Relaxed surfaces of CsNd12Co12Si12 (Cmmm)

Miller indices refer to the conventional cell with roughly a = 5.7 Å, b = 52.2 Å, c = 5.6 Å. A slab's termination, or an adsorbate's site, needn't be the most stable one. Unless it was free, the lattice is the bulk crystal's, which may come from another functional.

A (151) slab (36 Co, 3 Cs, 36 Nd and 36 Si atoms, net moment 1.3 μB), relaxed in r2SCAN+rVV10 with the first 46 atoms held:
111
Lattice="7.9726 0 0 -2.1694 27.7728 0 0 0 28.8899" pbc="T T F"
Nd 0 27.636 12.046
Nd 3.986 27.638 12.047
Co 2.063 17.284 12.334
Co 6.05 17.282 12.34
Cs 2.028 23.483 12.585
Co 0.176 1.911 12.83
Co 4.163 1.909 12.836
Si 0.141 8.139 13.092
Si 4.127 8.139 13.092
Nd 0.07 19.328 13.123
Nd 4.057 19.33 13.124
Si 2.169 3.019 13.259
Si 6.156 3.019 13.259
Nd 2.099 14.495 13.4
Nd 6.085 14.494 13.4
Co 2.134 9.239 13.515
Co 6.121 9.239 13.515
Co 0.102 16.568 14.197
Co 4.095 16.568 14.197
Si 0.211 0.136 14.286
Si 4.198 0.11 14.276
Nd 0.141 11.291 14.304
Nd 4.127 11.291 14.304
Nd 2.169 6.472 14.586
Nd 6.156 6.472 14.586
Si 2.099 17.627 14.604
Si 6.085 17.653 14.614
Co 2.208 1.195 14.693
Co 6.188 1.195 14.693
Co 0.176 8.524 15.375
Co 4.163 8.524 15.375
Nd 0.211 3.268 15.49
Nd 4.198 3.269 15.49
Si 0.141 14.744 15.631
Si 4.127 14.744 15.631
Si 2.169 9.624 15.798
Si 6.156 9.624 15.798
Nd 0.07 26.208 15.767
Nd 4.057 26.206 15.766
Co 2.135 15.852 16.06
Co 6.12 15.854 16.054
Cs 6.085 22.053 16.305
Co 0.247 0.479 16.556
Co 4.233 0.481 16.55
Nd 0.141 17.9 16.844
Nd 4.127 17.898 16.843
Cs 6.129 2.787 7.629
Si 0.036 17.767 8.143
Si 4.019 17.766 8.142
Co 2.024 18.597 8.776
Co 6.009 18.607 8.768
Nd 0.046 20.474 9.098
Nd 4.036 20.475 9.098
Si 0.141 9.744 9.38
Si 4.126 9.745 9.38
Nd 2.054 15.989 9.617
Nd 6.04 15.994 9.613
Co 2.133 10.527 10.017
Co 6.12 10.514 10.025
Nd 0.1 12.534 10.283
Nd 4.13 12.535 10.285
Si 0.17 1.631 10.512
Si 4.152 1.614 10.521
Co 0.038 18.019 10.516
Co 4.018 18.02 10.516
Nd 2.138 7.927 10.789
Nd 6.123 7.915 10.793
Si 2.04 19.12 10.949
Si 6.026 19.103 10.944
Co 2.16 2.431 11.109
Co 6.148 2.434 11.109
Nd 0.178 4.464 11.457
Nd 4.164 4.456 11.457
Co 0.142 9.982 11.731
Co 4.122 9.981 11.731
Si 0.077 16.176 11.892
Si 4.063 16.176 11.892
Si 2.13 11.126 12.153
Si 6.117 11.116 12.158
Si 0.18 6.646 16.733
Si 4.166 6.638 16.735
Si 2.234 1.587 16.998
Si 6.22 1.586 16.997
Co 2.174 7.782 17.155
Co 6.155 7.782 17.154
Nd 2.132 13.358 17.513
Nd 6.12 13.368 17.522
Co 0.145 15.373 17.765
Co 4.137 15.365 17.769
Si -1.899 26.415 17.945
Si 2.088 26.433 17.949
Nd 0.172 9.839 18.095
Nd 4.16 9.837 18.097
Si 2.14 16.174 18.39
Si 6.125 16.189 18.381
Co 0.104 27.518 18.373
Co 4.094 27.517 18.372
Nd 2.173 5.235 18.612
Nd 6.191 5.235 18.612
Co 0.177 7.25 18.863
Co 4.164 7.241 18.868
Nd 0.256 1.779 19.274
Nd 4.243 1.782 19.268
Si 2.171 8.024 19.508
Si 6.155 8.023 19.509
Nd 0.097 25.076 19.812
Nd 4.077 25.079 19.817
Co -1.884 26.948 20.116
Co 2.103 26.95 20.119
Si 2.276 0.014 20.746
Si 6.261 0.018 20.745

A (130) slab (36 Co, 3 Cs, 36 Nd and 36 Si atoms), relaxed in r2SCAN+rVV10 with the first 47 atoms held:
111
Lattice="5.5874 0 0 0 27.2913 0 0 0 32.4174" pbc="T T F"
Si 2.794 20.543 12.855
Nd 2.794 1.832 13.025
Si 2.794 10.726 13.092
Si 0 0.855 13.347
Nd 0 9.72 13.423
Si 0 18.303 13.592
Nd 2.794 17.335 13.911
Co 1.395 12.249 14.091
Co 4.193 12.249 14.091
Si 2.794 25.914 14.081
Nd 0 24.932 14.404
Co 1.397 19.868 14.574
Co 4.191 19.868 14.574
Nd 0 14.803 14.744
Co 1.395 0.195 15.058
Co 4.193 0.195 15.058
Si 2.794 13.821 15.067
Nd 2.794 22.4 15.238
Si 0 21.432 15.556
Nd 0 2.723 15.725
Si 0 11.588 15.802
Si 2.794 1.718 16.056
Nd 2.794 10.611 16.123
Si 2.794 19.192 16.293
Nd 0 18.224 16.612
Co 1.395 13.136 16.787
Co 4.193 13.136 16.787
Si 0 26.803 16.782
Nd 2.794 25.822 17.105
Cs 0 7.111 17.275
Co 1.397 20.756 17.275
Co 4.191 20.756 17.275
Nd 2.794 15.691 17.445
Co 1.395 1.086 17.764
Co 4.193 1.086 17.764
Si 0 14.71 17.768
Nd 0 23.289 17.939
Si 2.794 22.32 18.257
Nd 2.794 3.61 18.427
Si 2.794 12.504 18.494
Si 0 2.633 18.749
Nd 0 11.498 18.825
Si 0 20.081 18.994
Nd 2.794 19.113 19.313
Si 2.794 0.4 19.484
Co 1.395 14.026 19.493
Co 4.193 14.026 19.493
Si 0 16.419 8.272
Nd 2.794 15.606 8.443
Co 1.408 10.705 8.767
Co 4.179 10.706 8.767
Si 2.794 23.914 8.815
Nd 0 23.109 8.967
Nd 0 13.048 9.273
Co 1.289 17.984 9.285
Co 4.298 17.984 9.285
Si 2.794 12.204 9.737
Nd 2.794 20.471 9.708
Co 1.503 25.487 9.806
Co 4.085 25.487 9.805
Nd 0 0.636 10.238
Si 0 19.672 10.161
Si 0 9.981 10.386
Nd 2.794 9.073 10.505
Si 2.794 27.157 10.681
Si 2.794 17.419 10.886
Nd 0 16.382 11.287
Co 1.396 11.471 11.448
Co 4.191 11.471 11.448
Si 0 24.957 11.413
Cs 0.001 5.41 11.662
Nd 2.794 23.931 11.836
Co 1.394 18.978 11.88
Co 4.193 18.978 11.88
Nd 2.794 14.009 12.069
Si 0 13.025 12.378
Co 1.389 26.56 12.384
Co 4.199 26.56 12.384
Nd 0 21.512 12.51
Nd 0 26.648 19.785
Nd 0 16.677 20.002
Co 1.401 21.64 19.97
Co 4.186 21.64 19.97
Co 1.382 1.93 20.439
Co 4.206 1.93 20.439
Si 2.794 15.69 20.373
Nd 2.794 24.236 20.563
Si 0 23.199 20.957
Nd 0 4.489 21.157
Si 0 13.447 21.227
Si 2.794 3.409 21.454
Nd 2.794 12.491 21.567
Si 2.794 20.954 21.697
Si 0 1.132 22.119
Co 1.394 15.084 22.109
Co 4.193 15.084 22.109
Nd 0 20.117 22.116
Nd 2.794 0.336 22.586
Co 1.504 22.647 22.558
Co 4.083 22.647 22.558
Si 0 16.832 22.918
Co 1.288 2.791 23.038
Co 4.3 2.791 23.038
Cs 0.001 8.9 23.074
Nd 2.794 17.438 23.087
Nd 0 25.033 23.381
Si 2.794 24.212 23.567
Si 2.794 14.423 23.818
Nd 2.794 5.012 23.94
Si 0 4.206 24.22
Nd 0 14.228 24.387

A (130) slab (36 Co, 3 Cs, 36 Nd and 36 Si atoms, net moment 0.2 μB), relaxed in r2SCAN+rVV10 with the first 47 atoms held:
111
Lattice="5.5874 0 0 0 27.2913 0 0 0 32.4167" pbc="T T F"
Si 0 11.154 12.933
Co 1.395 24.821 12.929
Co 4.193 24.821 12.929
Nd 0 19.734 13.104
Si 2.794 18.765 13.422
Nd 2.794 0.055 13.592
Si 2.794 8.948 13.659
Si 0 26.369 13.914
Nd 0 7.943 13.99
Si 0 16.526 14.159
Nd 2.794 15.557 14.478
Si 2.794 24.136 14.648
Co 1.395 10.471 14.658
Co 4.193 10.471 14.658
Nd 0 23.154 14.972
Co 1.397 18.09 15.141
Co 4.191 18.09 15.141
Nd 0 13.025 15.311
Si 2.794 12.044 15.634
Co 1.395 25.709 15.625
Co 4.193 25.709 15.625
Nd 2.794 20.623 15.805
Si 0 19.654 16.123
Nd 0 0.946 16.293
Si 0 9.811 16.369
Si 2.794 27.231 16.623
Nd 2.794 8.834 16.69
Si 2.794 17.415 16.86
Nd 0 16.446 17.179
Si 0 25.025 17.349
Co 1.395 11.358 17.354
Co 4.193 11.358 17.354
Nd 2.794 24.044 17.672
Cs 0 5.333 17.842
Co 1.397 18.979 17.842
Co 4.191 18.979 17.842
Nd 2.794 13.913 18.012
Si 0 12.932 18.335
Co 1.395 26.599 18.331
Co 4.193 26.599 18.331
Nd 0 21.512 18.506
Si 2.794 20.543 18.825
Nd 2.794 1.832 18.994
Si 2.794 10.726 19.061
Si 0 0.855 19.316
Nd 0 9.72 19.392
Si 0 18.303 19.561
Nd 2.794 24.563 8.024
Si 2.795 7.452 8.155
Nd 0.001 6.605 8.42
Si 0 24.362 8.586
Si 0 14.633 8.85
Nd 2.794 13.813 9.032
Nd 0 21.373 9.329
Co 1.499 8.808 9.375
Co 4.088 8.808 9.375
Si 2.794 21.973 9.519
Nd 0 11.244 9.834
Co 1.289 16.197 9.858
Co 4.299 16.197 9.858
Si 2.794 10.447 10.309
Nd 2.794 18.722 10.301
Co 1.4 23.728 10.308
Co 4.187 23.728 10.308
Si 0 17.891 10.72
Nd 0 26.314 10.822
Si 0 8.144 10.952
Nd 2.794 7.097 11.234
Si 2.794 25.367 11.194
Si 2.794 15.645 11.46
Nd 0 14.611 11.855
Co 1.407 9.629 11.974
Co 4.18 9.629 11.975
Si 0 23.148 12.053
Cs 5.586 3.534 12.25
Co 1.393 17.205 12.447
Co 4.195 17.205 12.447
Nd 2.794 22.162 12.43
Nd 2.794 12.205 12.639
Nd 2.794 17.333 19.905
Co 1.402 12.287 20.039
Co 4.191 12.285 20.04
Si 2.793 25.824 20.04
Nd 5.587 24.838 20.349
Co 1.399 19.868 20.536
Co 4.188 19.868 20.536
Nd 0.002 14.913 20.588
Co 1.391 0.087 20.966
Co 4.192 0.089 20.965
Si 2.797 13.885 21.01
Nd 2.793 22.463 21.132
Si 0 21.425 21.532
Si 0.006 11.673 21.752
Nd 5.582 2.492 21.895
Si 2.789 1.553 22.045
Nd 2.802 10.904 22.161
Si 2.794 19.173 22.254
Co 1.291 13.356 22.618
Co 4.304 13.357 22.617
Nd 0 18.372 22.708
Si 5.586 26.648 22.679
Cs 0.195 7.104 23.031
Co 1.504 20.859 23.133
Co 4.083 20.859 23.134
Nd 2.792 25.797 23.14
Nd 2.798 15.735 23.449
Si 0.005 14.934 23.609
Co 1.376 0.854 23.659
Co 4.207 0.856 23.659
Nd 5.586 23.239 23.973
Si 2.793 22.424 24.147

A (110) slab (36 Co, 3 Cs, 36 Nd and 36 Si atoms), relaxed in r2SCAN+rVV10 with the first 46 atoms held:
111
Lattice="5.5874 0 0 0 26.0793 0 0 0 32.9381" pbc="T T F"
Nd 2.794 9.599 12.96
Si 0 8.572 13.073
Co 1.395 21.633 13.068
Co 4.193 21.633 13.068
Si 2.794 6.264 13.326
Nd 0 5.211 13.442
Co 1.397 14.59 13.843
Co 4.191 14.59 13.843
Nd 0 23.968 14.245
Si 2.794 22.916 14.36
Co 1.395 7.547 14.618
Co 4.193 7.547 14.618
Si 0 20.608 14.613
Nd 2.794 19.581 14.726
Nd 0 16.93 15.017
Si 2.794 15.917 15.128
Si 0 13.573 15.385
Nd 2.794 12.56 15.496
Nd 0 9.91 15.787
Si 2.794 8.883 15.9
Co 1.395 21.944 15.9
Co 4.193 21.944 15.9
Si 0 6.546 16.156
Nd 2.794 5.524 16.268
Cs 0 1.86 16.67
Co 1.397 14.9 16.67
Co 4.191 14.9 16.67
Nd 2.794 24.276 17.072
Si 0 23.254 17.184
Co 1.395 7.856 17.44
Co 4.193 7.856 17.44
Si 2.794 20.917 17.44
Nd 0 19.89 17.553
Nd 2.794 17.24 17.843
Si 0 16.227 17.955
Si 2.794 13.883 18.212
Nd 0 12.869 18.323
Nd 2.794 10.219 18.614
Si 0 9.192 18.726
Co 1.395 22.253 18.721
Co 4.193 22.253 18.721
Si 2.794 6.884 18.979
Nd 0 5.831 19.095
Co 1.397 15.21 19.496
Co 4.191 15.21 19.496
Nd 0 24.589 19.898
Co 1.4 14.027 8.297
Co 4.187 14.028 8.298
Nd 0 22.515 8.258
Nd 2.794 19.064 8.831
Si 2.794 22.17 8.758
Co 1.397 7.016 9.051
Co 4.191 7.016 9.051
Si 0 19.631 9.125
Nd 0 16.274 9.27
Si 2.794 15.32 9.514
Nd 2.794 12.043 9.7
Si 0 13.015 9.754
Nd 0 9.24 10.061
Si 2.794 8.296 10.28
Co 1.394 21.155 10.282
Co 4.193 21.155 10.282
Cs 0 1.206 10.5
Nd 2.794 5.089 10.481
Si 0 5.999 10.508
Co 1.4 14.309 11.075
Co 4.187 14.309 11.075
Nd 2.794 23.577 11.368
Si 0 22.568 11.494
Co 1.396 7.266 11.831
Co 4.191 7.266 11.831
Si 2.794 20.194 11.857
Nd 0 19.15 12.017
Nd 2.794 16.665 12.177
Si 0 15.649 12.305
Nd 0 12.22 12.645
Si 2.794 13.239 12.554
Si 2.794 23.532 20.016
Si 0 21.125 20.231
Co 1.401 8.211 20.279
Co 4.187 8.211 20.279
Nd 2.794 20.088 20.338
Nd 0 17.564 20.655
Si 2.794 16.525 20.808
Si 0 14.18 21.046
Nd 2.794 13.131 21.124
Nd 0 10.708 21.283
Si 2.794 9.675 21.469
Co 1.399 22.444 21.468
Co 4.189 22.444 21.468
Si 0 7.32 21.867
Nd 2.794 6.324 22.031
Co 1.401 15.493 22.392
Co 4.186 15.493 22.392
Cs 0 2.506 22.686
Si 0 23.674 22.811
Nd 2.794 24.598 22.887
Si 2.794 21.382 22.997
Co 1.386 8.771 23.056
Co 4.202 8.771 23.056
Nd 0 20.424 23.252
Si 0 16.928 23.541
Nd 2.794 17.627 23.745
Si 2.794 14.297 23.822
Si 0 10.345 24.173
Nd 0 13.65 24.175
Co 1.399 22.632 24.254
Co 4.188 22.633 24.254
Nd 2.794 10.914 24.483
Si 2.794 7.813 24.612
Nd 0 7.409 25.065

A (110) slab (36 Co, 3 Cs, 36 Nd and 36 Si atoms), relaxed in r2SCAN+rVV10:
111
Lattice="5.5874 0 0 0 26.0793 0 0 0 33.3397" pbc="T T F"
Co 1.403 13.668 8.263
Nd 5.579 21.954 8.589
Co 1.415 6.881 8.701
Co 4.163 6.882 8.703
Nd 2.782 18.477 8.944
Si 2.785 21.547 9.028
Nd 5.568 15.756 9.157
Si 5.578 18.998 9.327
Nd 2.806 11.726 9.41
Si 2.773 14.95 9.48
Si 0.018 12.565 9.633
Nd 5.583 9.026 9.788
Nd 2.789 4.866 10.018
Si 2.789 8.097 10.018
Si 5.583 5.807 10.096
Co 1.386 20.48 10.526
Co 4.183 20.481 10.528
Cs 5.583 0.585 10.877
Co 4.183 13.832 10.941
Co 1.398 13.838 10.971
Co 1.393 6.986 11.502
Co 4.186 6.986 11.502
Nd 2.785 22.872 11.679
Si 5.578 21.853 11.782
Si 2.786 19.486 12.087
Nd 2.792 16.121 12.204
Nd 5.58 18.471 12.217
Si 5.579 15.113 12.277
Si 2.792 12.717 12.422
Nd 5.582 11.718 12.498
Nd 2.79 9.277 12.743
Si 5.584 8.255 12.805
Si 2.79 5.857 12.926
Nd 5.584 4.818 12.952
Co 1.389 20.874 13.333
Co 4.181 20.874 13.332
Co 1.393 14.006 13.766
Co 4.184 14.006 13.774
Co 1.387 7.079 14.276
Co 4.195 7.08 14.277
Nd 5.579 23.172 14.557
Si 2.785 22.136 14.662
Si 5.578 19.861 14.878
Nd 2.784 18.808 14.982
Si 2.787 15.262 15.132
Nd 5.582 16.248 15.097
Si 5.583 12.946 15.282
Nd 2.788 11.958 15.365
Si 2.791 8.335 15.613
Nd 5.585 9.383 15.562
Nd 2.791 4.987 15.844
Si 5.584 6.003 15.769
Co 1.388 21.155 16.196
Co 4.182 21.155 16.197
Cs 5.582 1.162 16.655
Co 1.39 14.202 16.658
Co 4.186 14.201 16.652
Co 1.394 7.247 17.113
Co 4.188 7.247 17.113
Si 5.579 22.4 17.54
Nd 2.785 23.415 17.465
Nd 5.578 19.019 17.747
Si 2.785 20.067 17.697
Nd 2.788 16.444 17.945
Si 5.58 15.456 18.027
Nd 5.582 12.155 18.213
Si 2.789 13.14 18.177
Nd 2.792 9.594 18.328
Si 5.585 8.541 18.432
Si 2.791 6.266 18.648
Nd 5.585 5.23 18.753
Co 1.381 21.323 19.032
Co 4.189 21.323 19.033
Co 1.392 14.396 19.535
Co 4.183 14.396 19.543
Co 1.395 7.528 19.978
Co 4.187 7.528 19.977
Si 2.786 22.546 20.384
Nd 5.579 23.585 20.357
Si 5.58 20.147 20.504
Nd 2.786 19.126 20.567
Nd 5.582 16.684 20.812
Si 2.784 15.686 20.888
Si 5.584 13.289 21.033
Nd 5.584 9.931 21.093
Nd 2.784 12.281 21.105
Si 2.79 8.916 21.223
Si 5.585 6.549 21.527
Nd 2.791 5.53 21.63
Co 1.39 21.416 21.808
Co 4.183 21.417 21.808
Co 4.178 14.564 22.339
Cs 5.58 1.738 22.434
Co 1.393 14.57 22.368
Co 1.393 7.92 22.781
Co 4.19 7.922 22.783
Si 5.58 22.596 23.213
Si 2.787 20.307 23.292
Nd 2.787 23.537 23.292
Nd 5.58 19.377 23.521
Si 5.558 15.837 23.677
Si 2.803 13.452 23.829
Nd 2.77 16.676 23.899
Si 5.585 9.403 23.982
Nd 0.008 12.646 24.153
Si 2.791 6.855 24.282
Nd 2.794 9.925 24.365
Co 1.413 21.522 24.607
Co 4.161 21.522 24.609
Nd 5.585 6.448 24.721
Co 4.173 14.734 25.046

A (110) slab (48 Co, 4 Cs, 48 Nd and 48 Si atoms), relaxed in r2SCAN+rVV10:
148
Lattice="5.5874 0 0 0 26.0793 0 0 0 38.993" pbc="T T F"
Co 1.409 13.656 8.315
Nd 5.584 21.927 8.454
Co 1.426 6.937 8.835
Co 4.166 6.937 8.836
Nd 2.786 18.469 8.894
Si 2.79 21.522 8.895
Nd 5.572 15.761 9.172
Si 5.582 18.992 9.278
Nd 2.815 11.734 9.496
Si 2.777 14.96 9.51
Si 0.027 12.578 9.708
Nd 0.003 9.077 9.911
Si 2.796 8.159 10.15
Nd 2.795 4.927 10.158
Si 0.002 5.867 10.229
Co 1.391 20.507 10.435
Co 4.188 20.509 10.438
Cs 0 0.701 10.777
Co 1.404 13.876 11.023
Co 4.189 13.868 10.99
Nd 2.79 22.938 11.492
Co 1.399 7.052 11.636
Co 4.194 7.052 11.636
Si 5.583 21.922 11.638
Si 2.791 19.558 12.021
Nd 2.798 16.189 12.206
Nd 5.584 18.55 12.179
Si 5.585 15.175 12.301
Si 2.799 12.777 12.489
Nd 0 11.774 12.583
Si 0.003 8.325 12.94
Nd 2.797 9.34 12.874
Nd 0.003 4.885 13.081
Si 2.797 5.928 13.061
Co 1.394 20.99 13.218
Co 4.186 20.99 13.217
Co 1.398 14.09 13.805
Co 4.191 14.091 13.817
Co 1.394 7.152 14.413
Co 4.2 7.152 14.413
Nd 5.584 23.339 14.353
Si 2.79 22.304 14.493
Si 5.584 20.026 14.793
Nd 2.79 18.979 14.935
Si 2.793 15.375 15.134
Nd 0 16.379 15.08
Si 0.002 13.047 15.334
Nd 2.794 12.045 15.435
Nd 0.004 9.447 15.711
Si 2.797 8.405 15.758
Si 0.003 6.068 15.895
Nd 2.797 5.047 15.963
Co 1.391 21.374 16.054
Co 4.19 21.375 16.054
Cs 0 1.296 16.559
Co 1.396 14.335 16.661
Co 4.192 14.335 16.662
Co 1.4 7.303 17.248
Co 4.193 7.303 17.247
Nd 2.791 23.681 17.254
Si 5.584 22.681 17.351
Si 2.791 20.349 17.594
Nd 5.585 19.299 17.702
Nd 2.795 16.639 17.892
Si 0.001 15.633 17.982
Si 2.793 13.288 18.182
Nd 0 12.284 18.271
Nd 2.796 9.632 18.507
Si 0.003 8.583 18.586
Si 2.797 6.276 18.764
Nd 0.003 5.241 18.853
Co 1.391 21.664 18.889
Co 4.191 21.664 18.89
Co 1.399 14.59 19.5
Co 4.189 14.59 19.493
Co 1.397 7.516 20.103
Co 4.197 7.516 20.104
Nd 5.584 23.939 20.14
Si 2.791 22.903 20.229
Si 5.585 20.597 20.407
Nd 2.791 19.548 20.486
Nd 0 16.896 20.722
Si 2.794 15.892 20.811
Si 5.586 13.546 21.011
Nd 2.793 12.541 21.101
Nd 0.003 9.881 21.291
Si 2.797 8.831 21.398
Si 0.003 6.499 21.642
Nd 2.797 5.499 21.739
Co 1.394 21.877 21.745
Co 4.188 21.877 21.745
Co 1.395 14.845 22.331
Co 4.191 14.845 22.332
Cs 0 1.805 22.434
Co 1.398 7.805 22.938
Co 4.196 7.805 22.939
Nd 2.79 24.133 23.03
Si 5.584 23.112 23.097
Si 2.791 20.774 23.235
Nd 5.584 19.733 23.282
Nd 2.793 17.135 23.558
Si 5.586 16.133 23.659
Nd 0 12.8 23.913
Si 2.794 13.805 23.859
Nd 2.798 10.2 24.058
Si 0.004 9.154 24.2
Si 2.797 6.876 24.5
Nd 0.004 5.841 24.64
Co 1.387 22.028 24.58
Co 4.194 22.028 24.58
Co 1.396 15.089 25.176
Co 4.189 15.09 25.188
Co 1.402 8.189 25.776
Co 4.194 8.189 25.775
Si 2.791 23.252 25.932
Nd 5.585 24.295 25.911
Nd 2.791 19.84 26.119
Si 5.585 20.855 26.053
Nd 0 17.406 26.411
Si 2.788 16.402 26.504
Si 0.003 14.005 26.692
Nd 0.003 10.63 26.814
Nd 2.79 12.991 26.786
Si 2.796 9.622 26.972
Si 0.004 7.257 27.355
Co 1.393 22.128 27.357
Co 4.189 22.128 27.357
Nd 2.798 6.241 27.5
Co 1.399 15.311 28.003
Co 4.183 15.304 27.97
Cs 5.587 2.4 28.218
Co 1.4 8.67 28.555
Co 4.197 8.672 28.558
Si 2.792 21.022 28.844
Si 5.586 23.314 28.764
Nd 2.792 24.254 28.834
Nd 5.584 20.103 29.082
Si 5.561 16.601 29.285
Si 2.81 14.22 29.482
Nd 2.772 17.446 29.497
Si 0.006 10.187 29.715
Nd 0.015 13.418 29.821
Si 2.797 7.657 30.098
Nd 2.802 10.711 30.099
Co 1.422 22.244 30.157
Co 4.162 22.244 30.158
Nd 0.004 7.252 30.539
Co 4.179 15.523 30.677
